Relaxed crystal structures

Ir5B2P (I4/mcm), relaxed in r2SCAN:
{"group": "I4/mcm", "cell": {"a": 5.559, "c": 13.14}, "sites": [["Ir", "4c", 0, 0, 0], ["Ir", "16l", 0.2545, 0.7545, 0.1431], ["P", "4a", 0, 0, 0.25], ["B", "8h", 0.3923, 0.8923, 0]]}

Re5B2P (I4/mcm), relaxed in r2SCAN:
{"group": "I4/mcm", "cell": {"a": 5.528, "c": 12.469}, "sites": [["Re", "4c", 0, 0, 0], ["Re", "16l", 0.1734, 0.6734, 0.1451], ["P", "4a", 0, 0, 0.25], ["B", "8h", 0.3798, 0.8798, 0]]}

W5B2S (I4/mcm), relaxed in r2SCAN:
{"group": "I4/mcm", "cell": {"a": 5.876, "c": 11.542}, "sites": [["W", "4c", 0, 0, 0], ["W", "16l", 0.1679, 0.6679, 0.1404], ["S", "4a", 0, 0, 0.25], ["B", "8h", 0.3824, 0.8824, 0]]}

W4ReB2P (I4/mcm), relaxed in r2SCAN:
{"group": "I4/mcm", "cell": {"a": 5.913, "c": 11.238}, "sites": [["Re", "4c", 0, 0, 0], ["W", "16l", 0.1646, 0.6646, 0.1417], ["P", "4a", 0, 0, 0.25], ["B", "8h", 0.3772, 0.8772, 0]]}

VRe4B3 (I4/mcm), relaxed in PBEsol:
{"group": "I4/mcm", "cell": {"a": 5.529, "c": 11.273}, "sites": [["V", "4c", 0, 0, 0], ["Re", "16l", 0.1739, 0.6739, 0.1461], ["B", "4a", 0, 0, 0.25], ["B", "8h", 0.3787, 0.8787, 0]]}

Ni4PtB3 (I4/mcm), relaxed in r2SCAN:
{"group": "I4/mcm", "cell": {"a": 5.378, "c": 10.259}, "sites": [["Pt", "4c", 0, 0, 0], ["Ni", "16l", 0.1634, 0.6634, 0.1553], ["B", "4a", 0, 0, 0.25], ["B", "8h", 0.3869, 0.8869, 0]]}

Co4PtB3 (I4/mcm), relaxed in r2SCAN:
{"group": "I4/mcm", "cell": {"a": 5.336, "c": 10.5}, "sites": [["Pt", "4c", 0, 0, 0], ["Co", "16l", 0.1647, 0.6647, 0.1552], ["B", "4a", 0, 0, 0.25], ["B", "8h", 0.3854, 0.8854, 0]]}

Cr4ReB3 (I4/mcm), relaxed in r2SCAN:
{"group": "I4/mcm", "cell": {"a": 5.582, "c": 10.19}, "sites": [["Re", "4c", 0, 0, 0], ["Cr", "16l", 0.1702, 0.6702, 0.1489], ["B", "4a", 0, 0, 0.25], ["B", "8h", 0.3849, 0.8849, 0]]}

Ir4BeB3 (I4/mcm), relaxed in PBEsol:
{"group": "I4/mcm", "cell": {"a": 5.587, "c": 10.724}, "sites": [["Be", "4c", 0, 0, 0], ["Ir", "16l", 0.2002, 0.7002, 0.133], ["B", "4a", 0, 0, 0.25], ["B", "8h", 0.39, 0.89, 0]]}

Ir4BeB2P (I4/mcm), relaxed in PBEsol:
{"group": "I4/mcm", "cell": {"a": 5.79, "c": 10.702}, "sites": [["Be", "4c", 0, 0, 0], ["Ir", "16l", 0.1927, 0.6927, 0.1293], ["P", "4a", 0, 0, 0.25], ["B", "8h", 0.3896, 0.8896, 0]]}

Ni4IrB3 (I4/mcm), relaxed in r2SCAN:
{"group": "I4/mcm", "cell": {"a": 5.411, "c": 9.992}, "sites": [["Ir", "4c", 0, 0, 0], ["Ni", "16l", 0.1609, 0.6609, 0.1545], ["B", "4a", 0, 0, 0.25], ["B", "8h", 0.3825, 0.8825, 0]]}

NaSrB2S4 (I4/mcm), relaxed in r2SCAN:
{"group": "I4/mcm", "cell": {"a": 7.055, "c": 13.275}, "sites": [["Na", "4c", 0, 0, 0], ["S", "16l", 0.3194, 0.8194, 0.1163], ["Sr", "4a", 0, 0, 0.25], ["B", "8h", 0.4149, 0.9149, 0]]}

Ir4CuB3 (I4/mcm), relaxed in PBEsol:
{"group": "I4/mcm", "cell": {"a": 5.526, "c": 11.297}, "sites": [["Cu", "4c", 0, 0, 0], ["Ir", "16l", 0.1973, 0.6973, 0.1393], ["B", "4a", 0, 0, 0.25], ["B", "8h", 0.3855, 0.8855, 0]]}

Ir4B3H (I4/mcm), relaxed in PBEsol:
{"group": "I4/mcm", "cell": {"a": 5.473, "c": 10.857}, "sites": [["H", "4c", 0, 0, 0], ["Ir", "16l", 0.2042, 0.7042, 0.1332], ["B", "4a", 0, 0, 0.25], ["B", "8h", 0.3899, 0.8899, 0]]}

Ni4PtB2S (I4/mcm), relaxed in r2SCAN:
{"group": "I4/mcm", "cell": {"a": 5.444, "c": 11.1}, "sites": [["Pt", "4c", 0, 0, 0], ["Ni", "16l", 0.1693, 0.6693, 0.1462], ["S", "4a", 0, 0, 0.25], ["B", "8h", 0.3888, 0.8888, 0]]}
